Relaxed surfaces of IrW (P4/mmm)

Miller indices refer to the conventional cell with roughly a = 2.8 Å, c = 3.9 Å. A slab's termination, or an adsorbate's site, needn't be the most stable one. Unless it was free, the lattice is the bulk crystal's, which may come from another functional.

A (101) slab (7 Ir and 7 W atoms), relaxed in r2SCAN:
14
Lattice="2.7594 0 0 0 4.7849 0 0 0 28.2658" pbc="T T F"
Ir 0 3.265 7.432
W 1.38 0.831 7.458
Ir 0 1.583 9.616
W 1.38 3.997 9.569
Ir 0 0.016 11.881
W 1.38 2.409 11.895
W 1.38 0.812 14.133
Ir 0 3.205 14.133
Ir 0 1.608 16.385
W 1.38 4 16.37
Ir 0 0.041 18.65
W 1.38 2.412 18.697
W 1.38 0.794 20.807
Ir 0 3.144 20.834

A (201) slab (12 Ir and 12 W atoms), relaxed in r2SCAN with the first 10 atoms held:
24
Lattice="2.7594 0 0 0 8.2908 0 0 0 29.7018" pbc="T T F"
W 1.38 0.466 11.924
Ir 0 6.454 12.574
W 1.38 4.152 13.225
Ir 0 1.849 13.875
W 1.38 7.838 14.526
Ir 0 5.536 15.176
W 1.38 3.233 15.827
Ir 0 0.931 16.477
W 1.38 6.92 17.128
Ir 0 4.617 17.778
Ir 0 8.237 7.51
W 1.38 6.02 8.131
Ir 0 3.764 8.712
W 1.38 1.417 9.271
Ir 0 7.355 9.994
W 1.38 5.032 10.589
Ir 0 2.731 11.271
W 1.38 2.336 18.458
Ir 0 0.053 19.066
W 1.38 5.987 19.785
Ir 0 3.651 20.493
W 1.38 1.349 20.942
Ir 0 7.34 21.607
W 1.38 5.177 22.218

A (100) slab (12 Ir and 12 W atoms), relaxed in r2SCAN:
24
Lattice="2.7594 0 0 0 7.8181 0 0 0 31.2962" pbc="T T F"
Ir 0 0 7.538
W 1.38 1.877 8.866
W 1.38 5.941 8.866
Ir 0 3.909 9.982
Ir 0 0 10.168
W 1.38 2.002 11.509
W 1.38 5.817 11.509
Ir 0 0 12.887
Ir 0 3.909 12.882
W 1.38 1.938 14.288
W 1.38 5.881 14.288
Ir 0 3.909 15.63
Ir 0 0 15.666
W 1.38 1.972 17.009
W 1.38 5.847 17.009
Ir 0 0 18.414
Ir 0 3.909 18.409
W 1.38 1.908 19.787
W 1.38 5.911 19.787
Ir 0 3.909 21.128
Ir 0 0 21.314
W 1.38 2.032 22.43
W 1.38 5.786 22.43
Ir 0 3.909 23.759

A (102) slab (20 Ir and 20 W atoms), relaxed in r2SCAN:
40
Lattice="2.7594 0 0 0 13.5259 0 0 0 30.6895" pbc="T T F"
W 1.38 0.096 7.548
Ir 0 2.306 8.288
Ir 0 9.152 8.281
W 1.38 11.278 8.922
W 1.38 4.502 9.071
Ir 0 6.765 9.798
Ir 0 13.521 9.76
W 1.38 9.016 10.517
W 1.38 2.279 10.551
Ir 0 11.296 11.34
Ir 0 4.507 11.363
W 1.38 6.779 12.113
W 1.38 0.02 12.19
Ir 0 9.034 12.943
Ir 0 2.279 12.973
W 1.38 11.273 13.732
W 1.38 4.542 13.767
Ir 0 6.782 14.54
Ir 0 0.01 14.555
W 1.38 9.047 15.327
W 1.38 2.258 15.363
Ir 0 4.523 16.15
Ir 0 11.295 16.134
W 1.38 6.763 16.922
W 1.38 0.032 16.957
Ir 0 2.271 17.747
Ir 0 9.027 17.716
W 1.38 11.285 18.5
W 1.38 4.527 18.576
Ir 0 0.009 19.35
Ir 0 6.798 19.327
W 1.38 9.026 20.138
W 1.38 2.289 20.173
Ir 0 4.54 20.892
Ir 0 11.31 20.93
W 1.38 6.803 21.619
W 1.38 0.027 21.767
Ir 0 2.153 22.409
Ir 0 8.999 22.402
W 1.38 11.209 23.142
